Relaxed point defects in TiAl7Cu24 (Fm-3m)

Each is one defect in a periodic cell, named by the atoms that it adds and removes. Nearby atoms may have rearranged, and its site needn't be the most stable one. Unless it was free, the lattice is the bulk crystal's, which may come from another functional.

Al in place of one Ti atom (Al15Cu48Ti), relaxed in r2SCAN:
64
Lattice="-5.7816 5.7816 -5.7816 5.7816 5.7816 -5.7816 5.7816 -5.7816 -5.7816" pbc="T T T"
Cu 4.341 4.341 -15.89
Cu 7.222 1.454 -13.003
Cu 4.341 4.341 -13.018
Cu 7.222 4.327 -13.003
Cu 1.454 7.222 -13.003
Cu 4.327 7.222 -13.003
Al 2.891 0.013 -11.55
Al 0.013 2.891 -11.55
Al 5.769 2.891 -11.55
Al 2.891 5.769 -11.55
Cu 2.891 2.891 -11.55
Cu 7.222 -1.44 -10.109
Cu 1.424 1.424 -10.139
Cu 4.357 1.424 -10.139
Cu 7.236 1.44 -10.123
Cu 10.109 1.44 -10.123
Cu 1.424 4.357 -10.139
Cu 4.357 4.357 -10.139
Cu -1.44 7.222 -10.109
Cu 1.44 7.236 -10.123
Cu 1.44 10.109 -10.123
Al 0.013 0.013 -8.672
Cu 2.891 0.013 -8.672
Al 5.769 0.013 -8.672
Cu 8.672 0 -8.672
Cu 0.013 2.891 -8.672
Ti 2.891 2.891 -8.672
Cu 5.768 2.891 -8.672
Al 0.013 5.769 -8.672
Cu 2.891 5.768 -8.672
Al 5.769 5.769 -8.672
Cu 0 8.672 -8.672
Cu 4.341 -4.327 -7.222
Cu 4.341 -1.454 -7.222
Cu 7.222 -1.44 -7.236
Cu 1.424 1.424 -7.206
Cu 4.357 1.424 -7.206
Cu -4.327 4.341 -7.222
Cu -1.454 4.341 -7.222
Cu 1.424 4.357 -7.206
Cu 4.357 4.357 -7.206
Cu -1.44 7.222 -7.236
Cu 2.891 -2.891 -5.782
Cu 0 0 -5.782
Al 2.891 0.013 -5.794
Cu 5.782 0 -5.782
Cu -2.891 2.891 -5.782
Al 0.013 2.891 -5.794
Cu 2.891 2.891 -5.795
Al 5.769 2.891 -5.794
Cu 0 5.782 -5.782
Al 2.891 5.769 -5.794
Cu 1.454 -1.44 -4.341
Cu 4.327 -1.44 -4.341
Cu 1.44 1.44 -4.327
Cu -1.44 1.454 -4.341
Cu -1.44 4.327 -4.341
Al 2.891 -2.891 -2.891
Cu 2.891 0 -2.891
Al -2.891 2.891 -2.891
Cu 0 2.891 -2.891
Al 2.891 2.891 -2.891
Cu 1.44 1.44 -1.454
Cu 0 0 0
